Relaxed structures from a DFT study of the etch step (*O)2SiF2 + Cl2(g) → (*O)SiClF2 + *OCl (Cl2 breaking the Si-O back bond) on α-quartz SiO2(0001) with 9.7 geminal silanols per nm²

They can include metastable forms, forms that only their symmetry keeps from distorting, and reference structures, such as a clean host or a free molecule. Many lattices were held, and may come from another functional. Learned potentials proposed many of the starting structures, and made any amorphous part.

A slab (2 Cl, 2 F, 26 H, 82 O and 35 Si atoms), relaxed in r2SCAN+rVV10 with the first 56 atoms held:
147
Lattice="12.8783 0 0 -6.4392 11.153 0 0 0 25" pbc="T T F"
O 4.898 0.035 6
H 0.004 0.703 6.009
O 0.299 1.628 6
H 8.283 2.296 6.009
O 8.578 3.221 6
H 3.683 3.89 6.009
O 3.978 4.815 6
H -0.916 5.483 6.009
O -0.621 6.408 6
H 7.363 7.076 6.009
O 7.658 8.001 6
H 2.764 8.669 6.009
O 3.058 9.595 6
H -1.836 10.263 6.009
H 6.634 0.006 6.192
H 2.035 1.599 6.192
H 10.314 3.192 6.192
H 5.714 4.786 6.192
H 1.115 6.379 6.192
H -3.484 7.972 6.192
H 4.794 9.565 6.192
O 7.541 0.274 6.441
O 2.942 1.867 6.441
O -1.658 3.46 6.441
O 6.621 5.053 6.441
O 2.022 6.647 6.441
O -2.578 8.24 6.441
O 5.701 9.833 6.441
Si 4.106 0.968 7.098
Si -0.493 2.562 7.098
Si 7.786 4.155 7.098
Si 3.187 5.748 7.098
Si -1.413 7.341 7.098
Si 6.866 8.935 7.098
Si 2.267 10.528 7.098
O 9.677 0.513 7.697
O 5.077 2.107 7.697
O 0.478 3.7 7.697
O 8.757 5.293 7.697
O 4.157 6.887 7.697
O -0.442 8.48 7.697
O -5.042 10.073 7.697
O -0.869 1.538 8.291
O 7.41 3.131 8.291
O 2.81 4.724 8.291
O -1.789 6.317 8.291
O 6.49 7.911 8.291
O 1.891 9.504 8.291
O -2.709 11.097 8.291
Si 10.744 0.739 8.89
Si 6.144 2.333 8.89
Si 1.545 3.926 8.89
Si -3.054 5.519 8.89
Si 5.225 7.113 8.89
Si 0.625 8.706 8.89
Si -3.974 10.299 8.89
O 6.637 0.912 9.469
O 2.033 2.511 9.49
O 10.297 4.102 9.492
O 5.703 5.691 9.477
O 1.086 7.286 9.498
O -3.499 8.881 9.485
O 4.789 10.472 9.476
O 10.052 1.571 10.088
O 5.471 3.16 10.101
O 0.855 4.759 10.091
O 9.142 6.365 10.095
O 4.542 7.945 10.095
O -0.063 9.539 10.089
O -4.648 11.132 10.099
Si 1.736 1.476 10.695
Si 10.012 3.063 10.699
Si 5.429 4.661 10.693
Si 0.811 6.249 10.707
Si -3.77 7.858 10.708
Si 4.494 9.444 10.687
Si -0.101 11.037 10.677
O 4.869 0.117 11.307
O 0.271 1.68 11.333
O 3.965 4.861 11.344
O 3.03 9.672 11.33
O 8.552 3.279 11.356
O -0.635 6.453 11.402
O 7.67 8.106 11.403
O 7.444 0.105 11.833
O -1.732 3.281 11.828
O 6.562 4.908 11.819
O 1.957 6.477 11.827
O -2.624 8.101 11.825
O 5.617 9.677 11.827
O 2.854 1.696 11.85
Si 4.182 1.017 12.454
Si -0.435 2.583 12.479
Si 7.864 4.221 12.48
Si 3.262 5.785 12.469
Si -1.35 7.39 12.514
Si 6.904 9.002 12.514
Si 2.333 10.596 12.461
O 9.805 0.569 12.959
O 5.233 2.102 13.004
O 0.639 3.68 12.977
O 8.946 5.303 12.984
O 4.327 6.874 12.985
O -0.282 8.49 13.027
O -4.962 10.15 13.063
O 3.778 0.096 13.734
O -0.845 1.694 13.76
O 7.407 3.374 13.779
O 2.823 4.915 13.763
O -1.826 6.587 13.828
O 6.473 8.134 13.798
O 1.93 9.721 13.763
Si -3.913 10.393 14.241
Si 10.758 0.826 14.257
Si 6.176 2.458 14.279
Si 1.545 4.062 14.261
Si -3 5.564 14.299
Si 5.242 7.207 14.289
Si 0.703 8.809 14.273
O -2.103 4.3 14.8
F -3.326 9.053 14.835
O 4.958 10.663 14.907
O 6.935 1.21 14.972
O 2.264 2.801 15.005
O 6.003 5.948 14.957
O 1.427 7.534 14.953
H 10.36 3.469 15.119
H 0.998 6.669 15.136
H 4.518 9.823 15.134
H 6.541 0.341 15.184
H -0.341 4.762 15.21
H 5.588 5.093 15.186
H 8.934 1.604 15.295
O 9.895 1.762 15.292
H 4.298 3.151 15.293
O 5.254 3.331 15.313
O 0.62 4.962 15.262
H 8.004 6.186 15.349
H 3.343 7.832 15.29
O 4.295 8.043 15.325
O -0.141 9.723 15.349
O 8.963 6.136 15.493
H -1.042 9.433 15.531
F -4.602 11.127 15.457
H 1.726 2.226 15.566
Cl -0.091 1.548 17.104
Cl -0.842 3.179 17.96

A slab (2 Cl, 2 F, 26 H, 82 O and 35 Si atoms), relaxed in r2SCAN+rVV10 with the first 56 atoms held:
147
Lattice="12.8783 0 0 -6.4392 11.153 0 0 0 25" pbc="T T F"
O 4.898 0.035 6
H 0.004 0.703 6.009
O 0.299 1.628 6
H 8.283 2.296 6.009
O 8.578 3.221 6
H 3.683 3.89 6.009
O 3.978 4.815 6
H -0.916 5.483 6.009
O -0.621 6.408 6
H 7.363 7.076 6.009
O 7.658 8.001 6
H 2.764 8.669 6.009
O 3.058 9.595 6
H -1.836 10.263 6.009
H 6.634 0.006 6.192
H 2.035 1.599 6.192
H 10.314 3.192 6.192
H 5.714 4.786 6.192
H 1.115 6.379 6.192
H -3.484 7.972 6.192
H 4.794 9.565 6.192
O 7.541 0.274 6.441
O 2.942 1.867 6.441
O -1.658 3.46 6.441
O 6.621 5.053 6.441
O 2.022 6.647 6.441
O -2.578 8.24 6.441
O 5.701 9.833 6.441
Si 4.106 0.968 7.098
Si -0.493 2.562 7.098
Si 7.786 4.155 7.098
Si 3.187 5.748 7.098
Si -1.413 7.341 7.098
Si 6.866 8.935 7.098
Si 2.267 10.528 7.098
O 9.677 0.513 7.697
O 5.077 2.107 7.697
O 0.478 3.7 7.697
O 8.757 5.293 7.697
O 4.157 6.887 7.697
O -0.442 8.48 7.697
O -5.042 10.073 7.697
O -0.869 1.538 8.291
O 7.41 3.131 8.291
O 2.81 4.724 8.291
O -1.789 6.317 8.291
O 6.49 7.911 8.291
O 1.891 9.504 8.291
O -2.709 11.097 8.291
Si 10.744 0.739 8.89
Si 6.144 2.333 8.89
Si 1.545 3.926 8.89
Si -3.054 5.519 8.89
Si 5.225 7.113 8.89
Si 0.625 8.706 8.89
Si -3.974 10.299 8.89
O 6.584 0.905 9.496
O 2.029 2.526 9.544
O 10.309 4.101 9.48
O 5.709 5.694 9.469
O 1.091 7.29 9.493
O -3.481 8.878 9.463
O 4.808 10.469 9.454
O 10.055 1.57 10.089
O 5.481 3.171 10.099
O 0.843 4.772 10.081
O 9.153 6.363 10.098
O 4.513 7.937 10.079
O -0.074 9.537 10.092
O -4.634 11.132 10.104
Si 4.459 9.441 10.649
Si 1.754 1.463 10.739
Si 10.03 3.067 10.693
Si 5.443 4.668 10.688
Si 0.817 6.258 10.706
Si -3.744 7.865 10.691
Si -0.135 11.026 10.709
O 2.991 9.713 11.246
O 3.979 4.857 11.341
O 7.668 8.118 11.335
O 4.86 0.074 11.414
O 0.282 1.637 11.378
O 8.576 3.309 11.35
O -0.608 6.492 11.432
O 7.426 0.114 11.845
O -1.707 3.279 11.815
O 6.586 4.945 11.796
O 1.979 6.482 11.809
O -2.611 8.12 11.811
O 5.552 9.63 11.822
O 2.86 1.655 11.916
Si 6.867 8.956 12.447
Si 2.335 10.61 12.423
Si 4.202 1.022 12.547
Si -0.434 2.565 12.496
Si 7.897 4.276 12.457
Si 3.272 5.784 12.46
Si -1.329 7.45 12.526
O 9.801 0.59 12.915
O -4.965 10.159 12.916
O 5.263 2.164 12.984
O 0.654 3.653 12.986
O 8.977 5.363 12.954
O 4.343 6.863 12.978
O -0.272 8.554 13.057
O 2.827 4.911 13.748
O 2.015 9.68 13.703
O -0.889 1.715 13.79
O 7.44 3.449 13.765
O -1.813 6.661 13.845
O 6.485 8.119 13.758
O 3.881 0.204 13.915
Si 6.23 2.503 14.249
Si 10.67 0.892 14.26
Si 1.554 4.065 14.26
Si -3.002 5.647 14.291
Si 5.251 7.208 14.28
Si 0.798 8.785 14.259
Cl -5.15 10.64 14.513
O -2.124 4.382 14.821
O 1.516 7.449 14.826
O 7.056 1.252 14.87
O 2.292 2.831 15.036
O 6.018 5.966 14.967
O 4.766 10.752 15.03
H 10.321 3.539 15.087
H 1.051 6.62 15.074
H 4.383 9.862 15.124
H 8.845 1.721 15.234
O 9.805 1.903 15.21
H -0.354 4.777 15.176
H 5.626 5.098 15.192
H 6.647 0.466 15.269
H 4.375 3.166 15.334
O 5.328 3.348 15.324
O 0.613 4.945 15.262
H 7.974 6.233 15.318
H 3.357 7.818 15.262
O 4.304 8.059 15.3
O 8.936 6.271 15.439
Si -2.895 10.967 15.437
O 0.126 9.673 15.451
F -2.685 9.409 15.636
H 1.8 2.346 15.711
H -0.637 9.304 15.909
F 4.778 0.476 16.214
Cl 2.153 0.403 16.904

A slab (2 Cl, 2 F, 26 H, 82 O and 35 Si atoms), relaxed in r2SCAN+rVV10 with the first 56 atoms held:
147
Lattice="12.8783 0 0 -6.4392 11.153 0 0 0 25" pbc="T T F"
O 4.898 0.035 6
H 0.004 0.703 6.009
O 0.299 1.628 6
H 8.283 2.296 6.009
O 8.578 3.221 6
H 3.683 3.89 6.009
O 3.978 4.815 6
H -0.916 5.483 6.009
O -0.621 6.408 6
H 7.363 7.076 6.009
O 7.658 8.001 6
H 2.764 8.669 6.009
O 3.058 9.595 6
H -1.836 10.263 6.009
H 6.634 0.006 6.192
H 2.035 1.599 6.192
H 10.314 3.192 6.192
H 5.714 4.786 6.192
H 1.115 6.379 6.192
H -3.484 7.972 6.192
H 4.794 9.565 6.192
O 7.541 0.274 6.441
O 2.942 1.867 6.441
O -1.658 3.46 6.441
O 6.621 5.053 6.441
O 2.022 6.647 6.441
O -2.578 8.24 6.441
O 5.701 9.833 6.441
Si 4.106 0.968 7.098
Si -0.493 2.562 7.098
Si 7.786 4.155 7.098
Si 3.187 5.748 7.098
Si -1.413 7.341 7.098
Si 6.866 8.935 7.098
Si 2.267 10.528 7.098
O 9.677 0.513 7.697
O 5.077 2.107 7.697
O 0.478 3.7 7.697
O 8.757 5.293 7.697
O 4.157 6.887 7.697
O -0.442 8.48 7.697
O -5.042 10.073 7.697
O -0.869 1.538 8.291
O 7.41 3.131 8.291
O 2.81 4.724 8.291
O -1.789 6.317 8.291
O 6.49 7.911 8.291
O 1.891 9.504 8.291
O -2.709 11.097 8.291
Si 10.744 0.739 8.89
Si 6.144 2.333 8.89
Si 1.545 3.926 8.89
Si -3.054 5.519 8.89
Si 5.225 7.113 8.89
Si 0.625 8.706 8.89
Si -3.974 10.299 8.89
O 6.637 0.91 9.467
O 2.031 2.513 9.498
O 10.298 4.104 9.495
O 5.7 5.692 9.483
O 1.099 7.287 9.487
O -3.498 8.882 9.487
O 4.786 10.472 9.477
O 10.052 1.572 10.087
O 5.47 3.16 10.102
O 0.855 4.763 10.09
O 9.144 6.366 10.097
O 4.536 7.944 10.091
O -0.062 9.535 10.092
O -4.653 11.132 10.096
Si 1.731 1.473 10.698
Si 10.012 3.064 10.701
Si 5.425 4.659 10.696
Si 0.82 6.255 10.7
Si -3.771 7.86 10.71
Si 4.485 9.442 10.685
Si -0.103 11.035 10.675
O 4.864 0.113 11.297
O 0.265 1.678 11.337
O 3.02 9.669 11.325
O 8.553 3.283 11.358
O 3.961 4.853 11.351
O -0.626 6.48 11.384
O 7.667 8.109 11.402
O 7.439 0.106 11.833
O -1.736 3.278 11.834
O 6.557 4.903 11.825
O 1.963 6.48 11.822
O -2.628 8.106 11.831
O 5.604 9.671 11.828
O 2.847 1.682 11.858
Si 4.177 0.998 12.455
Si -0.439 2.578 12.484
Si 7.855 4.213 12.487
Si 3.261 5.786 12.473
Si -1.343 7.402 12.507
Si 6.896 9.004 12.511
Si 2.325 10.591 12.461
O 9.803 0.561 12.957
O 5.224 2.081 13.012
O 0.635 3.674 12.984
O 8.926 5.299 13.007
O 4.335 6.869 12.984
O -0.29 8.501 13.047
O -4.982 10.165 13.051
O 3.778 0.058 13.723
O -0.849 1.691 13.769
O 7.401 3.353 13.777
O 2.813 4.93 13.772
O -1.807 6.558 13.798
O 6.473 8.137 13.799
O 1.923 9.716 13.761
Si -3.946 10.41 14.24
Si 10.75 0.821 14.259
Si 6.168 2.444 14.284
Si 1.548 4.054 14.263
Si -2.982 5.555 14.29
Si 5.246 7.204 14.289
Si 0.705 8.803 14.291
O -2.111 4.286 14.809
O 1.43 7.513 14.945
F -3.45 9.071 14.901
O 4.944 10.665 14.923
O 6.927 1.2 14.983
O 2.295 2.798 14.982
O 6.016 5.952 14.959
H 10.346 3.451 15.113
H 0.997 6.655 15.148
H 4.504 9.825 15.146
H 6.529 0.338 15.217
H -0.336 4.748 15.228
H 5.602 5.096 15.189
H 8.926 1.6 15.299
O 9.885 1.766 15.285
H 4.292 3.151 15.287
O 5.249 3.327 15.312
O 0.626 4.938 15.281
H 3.341 7.816 15.287
O 4.292 8.033 15.326
F 1.804 0.084 15.401
H 1.8 2.056 15.35
H 8.058 6.268 15.369
O -0.096 9.717 15.394
O 9.016 6.177 15.497
H -0.826 9.294 15.863
Cl -1.814 7.194 17.115
Cl -0.176 7.511 18.222

A slab (2 Cl, 2 F, 26 H, 82 O and 35 Si atoms), relaxed in r2SCAN+rVV10 with the first 56 atoms held:
147
Lattice="12.8783 0 0 -6.4392 11.153 0 0 0 25" pbc="T T F"
O 4.898 0.035 6
H 0.004 0.703 6.009
O 0.299 1.628 6
H 8.283 2.296 6.009
O 8.578 3.221 6
H 3.683 3.89 6.009
O 3.978 4.815 6
H -0.916 5.483 6.009
O -0.621 6.408 6
H 7.363 7.076 6.009
O 7.658 8.001 6
H 2.764 8.669 6.009
O 3.058 9.595 6
H -1.836 10.263 6.009
H 6.634 0.006 6.192
H 2.035 1.599 6.192
H 10.314 3.192 6.192
H 5.714 4.786 6.192
H 1.115 6.379 6.192
H -3.484 7.972 6.192
H 4.794 9.565 6.192
O 7.541 0.274 6.441
O 2.942 1.867 6.441
O -1.658 3.46 6.441
O 6.621 5.053 6.441
O 2.022 6.647 6.441
O -2.578 8.24 6.441
O 5.701 9.833 6.441
Si 4.106 0.968 7.098
Si -0.493 2.562 7.098
Si 7.786 4.155 7.098
Si 3.187 5.748 7.098
Si -1.413 7.341 7.098
Si 6.866 8.935 7.098
Si 2.267 10.528 7.098
O 9.677 0.513 7.697
O 5.077 2.107 7.697
O 0.478 3.7 7.697
O 8.757 5.293 7.697
O 4.157 6.887 7.697
O -0.442 8.48 7.697
O -5.042 10.073 7.697
O -0.869 1.538 8.291
O 7.41 3.131 8.291
O 2.81 4.724 8.291
O -1.789 6.317 8.291
O 6.49 7.911 8.291
O 1.891 9.504 8.291
O -2.709 11.097 8.291
Si 10.744 0.739 8.89
Si 6.144 2.333 8.89
Si 1.545 3.926 8.89
Si -3.054 5.519 8.89
Si 5.225 7.113 8.89
Si 0.625 8.706 8.89
Si -3.974 10.299 8.89
O 6.64 0.911 9.466
O 2.034 2.514 9.497
O 10.296 4.103 9.496
O 5.699 5.688 9.473
O 1.085 7.285 9.494
O -3.498 8.882 9.487
O 4.789 10.471 9.475
O 10.053 1.572 10.088
O 5.474 3.159 10.104
O 0.851 4.762 10.09
O 9.145 6.366 10.096
O 4.539 7.944 10.093
O -0.059 9.538 10.092
O -4.649 11.132 10.097
Si 1.737 1.473 10.698
Si 10.015 3.063 10.703
Si 5.433 4.662 10.692
Si 0.811 6.252 10.707
Si -3.769 7.859 10.71
Si 4.49 9.443 10.685
Si -0.096 11.037 10.676
O 4.872 0.117 11.298
O 0.271 1.672 11.335
O 3.025 9.671 11.323
O 8.558 3.277 11.367
O 3.971 4.857 11.353
O -0.625 6.47 11.416
O 7.668 8.102 11.402
O 7.447 0.107 11.834
O -1.726 3.278 11.831
O 6.573 4.919 11.808
O 1.964 6.48 11.819
O -2.626 8.104 11.831
O 5.61 9.668 11.828
O 2.856 1.687 11.855
Si 4.183 1.001 12.455
Si -0.43 2.578 12.481
Si 7.866 4.229 12.481
Si 3.267 5.794 12.468
Si -1.349 7.405 12.526
Si 6.9 8.997 12.512
Si 2.335 10.594 12.461
O 9.815 0.563 12.955
O 5.232 2.087 13.012
O 0.654 3.669 12.974
O 8.952 5.304 12.99
O 4.331 6.886 12.976
O -4.974 10.156 13.049
O -0.297 8.512 13.056
O 3.78 0.062 13.72
O -0.838 1.697 13.77
O 7.389 3.394 13.78
O 2.824 4.938 13.77
O -1.825 6.594 13.837
O 6.475 8.131 13.801
O 1.937 9.712 13.759
Si -3.943 10.415 14.24
Si 10.759 0.829 14.258
Si 6.188 2.439 14.276
Si 1.56 4.056 14.256
Si -2.995 5.567 14.306
Si 5.239 7.209 14.286
Si 0.707 8.815 14.291
O -2.097 4.305 14.809
O 7.001 1.206 14.934
O 5.996 5.939 14.946
F -3.436 9.082 14.906
O 4.951 10.672 14.925
O 2.323 2.809 14.975
O 1.42 7.524 14.954
H 10.365 3.469 15.113
H 0.992 6.658 15.133
H 6.604 0.356 15.211
H 4.28 3.127 15.226
H -0.336 4.739 15.201
H 5.57 5.104 15.209
H 4.506 9.836 15.151
H 8.932 1.613 15.282
O 9.893 1.776 15.279
O 5.241 3.248 15.349
O 0.626 4.934 15.265
H 8.007 6.194 15.347
H 3.338 7.821 15.289
O 4.29 8.032 15.329
F 1.79 0.095 15.385
H 1.848 2.061 15.357
O -0.073 9.75 15.391
O 8.963 6.137 15.499
H -0.908 9.438 15.759
Cl 4.544 1.013 17.138
Cl -2.431 10.377 17.844

A slab (2 Cl, 2 F, 26 H, 82 O and 35 Si atoms), relaxed in r2SCAN+rVV10 with the first 56 atoms held:
147
Lattice="12.8783 0 0 -6.4392 11.153 0 0 0 25" pbc="T T F"
O 4.898 0.035 6
H 0.004 0.703 6.009
O 0.299 1.628 6
H 8.283 2.296 6.009
O 8.578 3.221 6
H 3.683 3.89 6.009
O 3.978 4.815 6
H -0.916 5.483 6.009
O -0.621 6.408 6
H 7.363 7.076 6.009
O 7.658 8.001 6
H 2.764 8.669 6.009
O 3.058 9.595 6
H -1.836 10.263 6.009
H 6.634 0.006 6.192
H 2.035 1.599 6.192
H 10.314 3.192 6.192
H 5.714 4.786 6.192
H 1.115 6.379 6.192
H -3.484 7.972 6.192
H 4.794 9.565 6.192
O 7.541 0.274 6.441
O 2.942 1.867 6.441
O -1.658 3.46 6.441
O 6.621 5.053 6.441
O 2.022 6.647 6.441
O -2.578 8.24 6.441
O 5.701 9.833 6.441
Si 4.106 0.968 7.098
Si -0.493 2.562 7.098
Si 7.786 4.155 7.098
Si 3.187 5.748 7.098
Si -1.413 7.341 7.098
Si 6.866 8.935 7.098
Si 2.267 10.528 7.098
O 9.677 0.513 7.697
O 5.077 2.107 7.697
O 0.478 3.7 7.697
O 8.757 5.293 7.697
O 4.157 6.887 7.697
O -0.442 8.48 7.697
O -5.042 10.073 7.697
O -0.869 1.538 8.291
O 7.41 3.131 8.291
O 2.81 4.724 8.291
O -1.789 6.317 8.291
O 6.49 7.911 8.291
O 1.891 9.504 8.291
O -2.709 11.097 8.291
Si 10.744 0.739 8.89
Si 6.144 2.333 8.89
Si 1.545 3.926 8.89
Si -3.054 5.519 8.89
Si 5.225 7.113 8.89
Si 0.625 8.706 8.89
Si -3.974 10.299 8.89
O 6.641 0.912 9.467
O 2.033 2.514 9.497
O 10.297 4.103 9.495
O 5.7 5.689 9.473
O 1.085 7.286 9.495
O -3.497 8.882 9.488
O 4.791 10.472 9.474
O 10.052 1.571 10.088
O 5.473 3.16 10.104
O 0.851 4.763 10.09
O 9.144 6.366 10.096
O 4.538 7.943 10.092
O -0.06 9.538 10.091
O -4.65 11.132 10.097
Si 1.735 1.473 10.698
Si 10.013 3.063 10.702
Si 5.431 4.662 10.691
Si 0.811 6.253 10.708
Si -3.77 7.859 10.71
Si 4.489 9.443 10.683
Si -0.098 11.037 10.675
O 4.869 0.118 11.294
O 0.267 1.672 11.332
O 3.022 9.674 11.316
O 8.554 3.279 11.362
O 3.969 4.857 11.351
O -0.626 6.471 11.416
O 7.667 8.105 11.4
O 7.442 0.105 11.836
O -1.73 3.277 11.831
O 6.569 4.919 11.81
O 1.962 6.478 11.822
O -2.628 8.103 11.832
O 5.605 9.667 11.829
O 2.852 1.686 11.857
Si 4.18 0.998 12.454
Si -0.434 2.576 12.479
Si 7.864 4.228 12.479
Si 3.265 5.79 12.469
Si -1.352 7.403 12.528
Si 6.898 8.998 12.511
Si 2.333 10.592 12.458
O 9.81 0.561 12.956
O 5.229 2.082 13.013
O 0.65 3.667 12.971
O 8.95 5.302 12.99
O 4.329 6.88 12.981
O -4.981 10.16 13.049
O -0.3 8.509 13.061
O 3.779 0.055 13.717
O -0.839 1.692 13.767
O 7.389 3.388 13.776
O 2.823 4.929 13.769
O -1.826 6.588 13.835
O 6.476 8.127 13.798
O 1.941 9.702 13.751
Si -3.942 10.404 14.237
Si 10.759 0.823 14.257
Si 6.19 2.434 14.274
Si 1.558 4.049 14.253
Si -2.995 5.56 14.305
Si 5.242 7.204 14.287
Si 0.712 8.809 14.291
O -2.096 4.297 14.804
O 7.004 1.202 14.931
O 6.001 5.935 14.945
F -3.436 9.062 14.885
O 4.956 10.665 14.918
O 2.319 2.799 14.97
O 1.419 7.515 14.954
H 10.367 3.463 15.113
H 0.991 6.649 15.13
H 6.61 0.351 15.21
H 4.284 3.124 15.225
H -0.337 4.733 15.198
H 5.577 5.1 15.209
H 4.513 9.83 15.15
H 8.935 1.607 15.284
O 9.896 1.767 15.284
O 5.245 3.244 15.349
O 0.625 4.926 15.265
H 8.01 6.191 15.35
H 3.346 7.817 15.296
O 4.297 8.029 15.332
F 1.803 0.073 15.396
H 1.84 2.059 15.363
O -0.056 9.749 15.395
O 8.966 6.125 15.502
H -0.858 9.422 15.818
Cl 4.562 1.011 17.139
Cl -2.427 10.375 17.831

A slab (2 Cl, 2 F, 26 H, 82 O and 35 Si atoms), relaxed in r2SCAN+rVV10 with the first 56 atoms held:
147
Lattice="12.8783 0 0 -6.4392 11.153 0 0 0 25" pbc="T T F"
O 4.898 0.035 6
H 0.004 0.703 6.009
O 0.299 1.628 6
H 8.283 2.296 6.009
O 8.578 3.221 6
H 3.683 3.89 6.009
O 3.978 4.815 6
H -0.916 5.483 6.009
O -0.621 6.408 6
H 7.363 7.076 6.009
O 7.658 8.001 6
H 2.764 8.669 6.009
O 3.058 9.595 6
H -1.836 10.263 6.009
H 6.634 0.006 6.192
H 2.035 1.599 6.192
H 10.314 3.192 6.192
H 5.714 4.786 6.192
H 1.115 6.379 6.192
H -3.484 7.972 6.192
H 4.794 9.565 6.192
O 7.541 0.274 6.441
O 2.942 1.867 6.441
O -1.658 3.46 6.441
O 6.621 5.053 6.441
O 2.022 6.647 6.441
O -2.578 8.24 6.441
O 5.701 9.833 6.441
Si 4.106 0.968 7.098
Si -0.493 2.562 7.098
Si 7.786 4.155 7.098
Si 3.187 5.748 7.098
Si -1.413 7.341 7.098
Si 6.866 8.935 7.098
Si 2.267 10.528 7.098
O 9.677 0.513 7.697
O 5.077 2.107 7.697
O 0.478 3.7 7.697
O 8.757 5.293 7.697
O 4.157 6.887 7.697
O -0.442 8.48 7.697
O -5.042 10.073 7.697
O -0.869 1.538 8.291
O 7.41 3.131 8.291
O 2.81 4.724 8.291
O -1.789 6.317 8.291
O 6.49 7.911 8.291
O 1.891 9.504 8.291
O -2.709 11.097 8.291
Si 10.744 0.739 8.89
Si 6.144 2.333 8.89
Si 1.545 3.926 8.89
Si -3.054 5.519 8.89
Si 5.225 7.113 8.89
Si 0.625 8.706 8.89
Si -3.974 10.299 8.89
O 6.636 0.912 9.469
O 2.033 2.511 9.492
O 10.297 4.103 9.492
O 5.703 5.691 9.477
O 1.085 7.286 9.497
O -3.499 8.881 9.485
O 4.789 10.472 9.477
O 10.052 1.571 10.088
O 5.472 3.161 10.102
O 0.855 4.76 10.091
O 9.142 6.365 10.095
O 4.542 7.946 10.095
O -0.063 9.539 10.089
O -4.648 11.132 10.099
Si 1.736 1.475 10.696
Si 10.013 3.063 10.699
Si 5.431 4.662 10.693
Si 0.811 6.249 10.707
Si -3.769 7.858 10.708
Si 4.496 9.445 10.689
Si -0.1 11.036 10.678
O 4.87 0.114 11.309
O 0.271 1.679 11.335
O 3.967 4.86 11.347
O 3.033 9.672 11.334
O 8.554 3.279 11.357
O -0.634 6.453 11.404
O 7.671 8.105 11.405
O 7.445 0.105 11.833
O -1.73 3.281 11.828
O 6.565 4.909 11.819
O 1.958 6.476 11.826
O -2.623 8.102 11.824
O 5.62 9.676 11.828
O 2.855 1.693 11.851
Si 4.182 1.015 12.456
Si -0.434 2.583 12.48
Si 7.866 4.221 12.481
Si 3.263 5.786 12.47
Si -1.35 7.391 12.514
Si 6.906 9 12.516
Si 2.333 10.597 12.464
O 9.804 0.57 12.963
O 5.234 2.1 13.003
O 0.641 3.68 12.977
O 8.949 5.301 12.987
O 4.326 6.876 12.986
O -0.282 8.491 13.028
O -4.959 10.146 13.067
O 3.78 0.094 13.736
O -0.846 1.697 13.762
O 7.407 3.373 13.779
O 2.822 4.918 13.765
O -1.827 6.59 13.83
O 6.473 8.132 13.8
O 1.93 9.721 13.765
Si -3.914 10.397 14.247
Si 10.757 0.83 14.262
Si 6.176 2.457 14.279
Si 1.547 4.061 14.262
Si -2.999 5.565 14.302
Si 5.24 7.207 14.29
Si 0.701 8.81 14.275
O -2.098 4.305 14.806
F -3.331 9.063 14.859
O 4.958 10.668 14.914
O 6.937 1.21 14.972
O 2.269 2.801 15.002
O 5.998 5.947 14.959
O 1.424 7.534 14.955
H 10.365 3.476 15.129
H 0.996 6.67 15.143
H 4.517 9.828 15.139
H 6.542 0.341 15.185
H -0.341 4.758 15.212
H 5.583 5.091 15.185
H 8.931 1.61 15.294
O 9.892 1.766 15.294
H 4.297 3.149 15.29
O 5.253 3.329 15.312
O 0.621 4.958 15.264
H 8.002 6.185 15.347
H 3.343 7.834 15.293
O 4.295 8.046 15.326
O -0.143 9.723 15.351
O 8.96 6.136 15.494
H -1.044 9.431 15.535
F -4.607 11.143 15.454
H 1.734 2.214 15.552
Cl -0.123 1.563 17.125
Cl -0.811 3.209 18.004
